Relaxed structures: Fm-3m Cu(111) on P21/c NdPO4(010)

15 cells of Cu(111) on 2 of NdPO4(010), with [1-32] along [101]; the film is strained by +2.9% and −1.9% in the plane and −0.1% along its normal. The learned potential PET-MAD placed the film on the substrate, for up to three pairs of terminations. DFT then relaxed up to 6 Å on each side of the interface, with the rest of the substrate held and the rest of the film rigid, and the same atoms of each slab alone.

The interface (Cu90Nd24O96P24), relaxed in r2SCAN+rVV10:
234
Lattice="-1.5781 6.5365 0 -12.7811 0 0 0 0 46.08" pbc="T T F"
O -10.815 1.785 6.579
O -4.424 1.785 6.579
O -8.734 3.2 7.241
O -2.344 3.2 7.241
P -9.682 2.03 7.57
P -3.291 2.03 7.57
Nd -12.904 1.966 7.728
Nd -6.514 1.966 7.728
O -8.755 0.803 7.766
O -2.364 0.803 7.766
O -7.951 6.056 7.965
O -1.56 6.056 7.965
O -12.48 4.287 8.106
O -6.09 4.287 8.106
O -10.391 2.46 8.905
O -4.001 2.46 8.905
Nd -10.128 5.06 8.874
Nd -3.737 5.06 8.874
P -13.352 5.305 8.872
P -6.961 5.305 8.872
O -12.31 6.251 9.47
O -5.919 6.251 9.47
O -7.842 4.643 9.95
O -1.451 4.643 9.95
O -12.857 1.729 10.138
O -6.466 1.729 10.138
O -8.312 0.111 10.767
O -1.922 0.111 10.767
P -7.431 1.268 11.242
P -1.041 1.268 11.242
Nd -10.602 1.438 11.167
Nd -4.212 1.438 11.167
O -10.581 4.062 11.248
O -4.191 4.062 11.248
O -8.38 2.387 11.639
O -1.99 2.387 11.639
O -12.319 5.736 12.157
O -5.928 5.736 12.157
O -12.96 0.771 12.432
O -6.569 0.771 12.432
P -11.41 4.554 12.458
P -5.019 4.554 12.458
Nd -8.167 4.699 12.493
Nd -1.776 4.699 12.493
O -12.387 3.436 12.854
O -5.996 3.436 12.854
O -10.35 1.625 13.624
O -3.96 1.625 13.624
O -10.399 4.912 13.554
O -4.009 4.912 13.554
O -8.363 3.101 14.325
O -1.972 3.101 14.325
Nd -12.583 1.837 14.686
Nd -6.193 1.837 14.686
P -9.34 1.983 14.721
P -2.949 1.983 14.721
O -7.79 5.765 14.747
O -1.399 5.765 14.747
O -8.423 0.815 15.072
O -2.032 0.815 15.072
O -12.407 4.083 15.579
O -6.016 4.083 15.579
O -10.196 2.497 15.904
O -3.805 2.497 15.904
P -13.324 5.251 15.93
P -6.934 5.251 15.93
Nd -10.177 5.106 15.965
Nd -3.786 5.106 15.965
O -12.347 6.369 16.326
O -5.957 6.369 16.326
O -7.944 4.893 17.027
O -1.554 4.893 17.027
O -12.806 1.644 17.096
O -6.415 1.644 17.096
O -8.402 0.167 17.797
O -2.012 0.167 17.797
P -7.426 1.286 18.193
P -1.035 1.286 18.193
Nd -10.573 1.431 18.158
Nd -4.182 1.431 18.158
O -10.554 4.04 18.219
O -4.163 4.04 18.219
O -8.343 2.453 18.545
O -1.952 2.453 18.545
O -12.327 5.722 19.051
O -5.937 5.722 19.051
O -12.96 0.771 19.377
O -6.569 0.771 19.377
P -11.41 4.554 19.403
P -5.019 4.554 19.403
Nd -8.167 4.699 19.438
Nd -1.776 4.699 19.438
O -12.387 3.436 19.799
O -5.996 3.436 19.799
O -10.399 4.912 20.5
O -4.009 4.912 20.5
O -10.35 1.625 20.569
O -3.96 1.625 20.569
O -8.363 3.101 21.27
O -1.972 3.101 21.27
Nd -12.583 1.837 21.631
Nd -6.193 1.837 21.631
P -9.34 1.983 21.666
P -2.949 1.983 21.666
O -7.79 5.765 21.692
O -1.399 5.765 21.692
O -8.409 0.808 21.966
O -2.021 0.806 21.969
O -12.353 4.125 22.485
O -5.959 4.126 22.485
O -10.185 2.469 22.869
O -3.794 2.471 22.87
Nd -10.138 5.125 22.892
Nd -3.747 5.121 22.898
P -13.31 5.248 22.872
P -6.917 5.25 22.868
O -12.402 6.402 23.322
O -6.011 6.407 23.313
O -7.908 4.814 23.961
O -1.52 4.813 23.967
O -12.893 1.823 24.077
O -6.498 1.836 24.089
O -8.467 0.267 24.618
O -2.078 0.259 24.626
Nd -10.64 1.448 25.141
Nd -4.243 1.438 25.138
O -3.985 4.028 25.091
O -10.369 4.053 25.065
P -7.413 1.226 25.181
P -1.022 1.224 25.177
O -8.291 2.293 25.881
O -1.897 2.297 25.871
O -12.816 0.496 26.108
O -6.43 0.498 26.114
O -12.107 5.695 26.112
O -5.736 5.672 26.074
P -11.144 4.513 26.324
P -4.764 4.509 26.337
Nd -7.879 4.576 26.365
Nd -1.482 4.584 26.383
O -12.028 3.314 26.711
O -5.63 3.313 26.782
O -10.038 4.878 27.332
O -3.686 4.919 27.358
Cu -6.77 0.941 29.338
Cu -5.611 3.125 29.252
Cu -9.549 5.304 29.314
Cu -4.388 5.339 29.306
Cu -11.886 0.947 29.362
Cu -9.334 0.982 29.374
Cu -4.207 0.957 29.36
Cu -1.64 0.983 29.376
Cu -10.712 3.097 29.4
Cu -8.13 3.124 29.402
Cu -2.987 3.103 29.378
Cu -13.256 3.155 29.364
Cu -6.977 5.314 29.391
Cu -12.125 5.351 29.418
Cu -1.808 5.308 29.462
Cu -4.299 3.849 31.337
Cu -13.133 1.665 31.396
Cu -10.58 1.665 31.404
Cu -8.019 1.654 31.395
Cu -5.475 1.677 31.355
Cu -2.921 1.661 31.397
Cu -11.956 3.845 31.404
Cu -6.825 3.832 31.384
Cu -1.74 3.835 31.426
Cu -9.407 3.855 31.395
Cu -10.769 6.015 31.384
Cu -8.244 6.022 31.374
Cu -5.647 6.011 31.366
Cu -3.129 6.027 31.398
Cu -13.337 6.036 31.45
Cu -10.453 0.181 33.44
Cu -7.907 0.177 33.44
Cu -5.35 0.182 33.402
Cu -2.806 0.182 33.44
Cu -0.252 0.181 33.446
Cu -11.843 2.358 33.44
Cu -9.283 2.363 33.429
Cu -6.728 2.356 33.43
Cu -4.183 2.366 33.419
Cu -1.624 2.353 33.438
Cu -13.221 4.533 33.446
Cu -10.663 4.537 33.446
Cu -8.101 4.539 33.424
Cu -5.55 4.537 33.427
Cu -3.011 4.539 33.434
Cu -11.727 0.894 35.481
Cu -9.171 0.894 35.481
Cu -6.615 0.894 35.481
Cu -4.058 0.894 35.481
Cu -1.502 0.894 35.481
Cu -13.105 3.073 35.481
Cu -10.549 3.073 35.481
Cu -7.993 3.073 35.481
Cu -5.436 3.073 35.481
Cu -2.88 3.073 35.481
Cu -11.927 5.252 35.481
Cu -9.371 5.252 35.481
Cu -6.814 5.252 35.481
Cu -4.258 5.252 35.481
Cu -1.702 5.252 35.481
Cu -13.001 1.603 37.505
Cu -10.445 1.603 37.505
Cu -7.889 1.603 37.505
Cu -5.333 1.603 37.505
Cu -2.777 1.603 37.505
Cu -11.823 3.782 37.505
Cu -9.267 3.782 37.505
Cu -6.711 3.782 37.505
Cu -4.155 3.782 37.505
Cu -1.598 3.782 37.505
Cu -13.201 5.961 37.505
Cu -10.645 5.961 37.505
Cu -8.089 5.961 37.505
Cu -5.533 5.961 37.505
Cu -2.977 5.961 37.505
Cu -10.341 0.141 39.522
Cu -7.784 0.141 39.522
Cu -5.228 0.141 39.522
Cu -2.672 0.141 39.522
Cu -0.116 0.141 39.522
Cu -11.719 2.32 39.522
Cu -9.162 2.32 39.522
Cu -6.606 2.32 39.522
Cu -4.05 2.32 39.522
Cu -1.494 2.32 39.522
Cu -13.097 4.499 39.522
Cu -10.54 4.499 39.522
Cu -7.984 4.499 39.522
Cu -5.428 4.499 39.522
Cu -2.872 4.499 39.522

The strained slab of Fm-3m Cu(111) alone (Cu90), relaxed in r2SCAN+rVV10:
90
Lattice="-1.5781 6.5365 0 -12.7811 0 0 0 0 24" pbc="T T F"
Cu -11.872 0.962 6.909
Cu -9.316 0.962 6.908
Cu -6.76 0.962 6.909
Cu -4.203 0.961 6.909
Cu -1.647 0.962 6.909
Cu -13.249 3.14 6.908
Cu -10.693 3.141 6.908
Cu -8.137 3.14 6.908
Cu -5.58 3.14 6.908
Cu -3.024 3.14 6.908
Cu -12.073 5.32 6.909
Cu -9.516 5.319 6.909
Cu -6.96 5.319 6.909
Cu -4.404 5.319 6.909
Cu -1.848 5.319 6.909
Cu -13.133 1.674 8.932
Cu -10.577 1.674 8.932
Cu -8.021 1.674 8.932
Cu -5.465 1.674 8.932
Cu -2.909 1.674 8.932
Cu -11.954 3.853 8.931
Cu -9.398 3.853 8.932
Cu -6.842 3.852 8.931
Cu -4.285 3.853 8.931
Cu -1.729 3.853 8.931
Cu -13.334 6.032 8.932
Cu -10.777 6.032 8.932
Cu -8.22 6.032 8.932
Cu -5.665 6.032 8.932
Cu -3.109 6.032 8.932
Cu -10.46 0.202 10.971
Cu -7.904 0.201 10.971
Cu -5.348 0.202 10.971
Cu -2.792 0.202 10.971
Cu -0.235 0.202 10.971
Cu -11.838 2.38 10.971
Cu -9.282 2.381 10.971
Cu -6.726 2.38 10.971
Cu -4.17 2.381 10.971
Cu -1.613 2.38 10.971
Cu -13.216 4.559 10.971
Cu -10.66 4.559 10.971
Cu -8.103 4.559 10.971
Cu -5.547 4.559 10.97
Cu -2.991 4.559 10.971
Cu -11.721 0.918 13.015
Cu -9.165 0.918 13.015
Cu -6.609 0.918 13.015
Cu -4.053 0.918 13.015
Cu -1.496 0.918 13.015
Cu -13.099 3.097 13.015
Cu -10.543 3.097 13.015
Cu -7.987 3.097 13.015
Cu -5.431 3.097 13.015
Cu -2.874 3.097 13.015
Cu -11.921 5.276 13.015
Cu -9.365 5.276 13.015
Cu -6.809 5.276 13.015
Cu -4.253 5.276 13.015
Cu -1.696 5.276 13.015
Cu -12.996 1.627 15.04
Cu -10.44 1.627 15.04
Cu -7.883 1.627 15.04
Cu -5.327 1.627 15.04
Cu -2.771 1.627 15.04
Cu -11.818 3.806 15.04
Cu -9.261 3.806 15.04
Cu -6.705 3.806 15.04
Cu -4.149 3.806 15.04
Cu -1.593 3.806 15.04
Cu -13.196 5.985 15.04
Cu -10.639 5.985 15.04
Cu -8.083 5.985 15.04
Cu -5.527 5.985 15.04
Cu -2.971 5.985 15.04
Cu -10.335 0.165 17.056
Cu -7.779 0.165 17.056
Cu -5.222 0.165 17.056
Cu -2.666 0.165 17.056
Cu -0.11 0.165 17.056
Cu -11.713 2.344 17.056
Cu -9.157 2.344 17.056
Cu -6.601 2.344 17.056
Cu -4.044 2.344 17.056
Cu -1.488 2.344 17.056
Cu -13.091 4.523 17.056
Cu -10.535 4.523 17.056
Cu -7.979 4.523 17.056
Cu -5.422 4.523 17.056
Cu -2.866 4.523 17.056
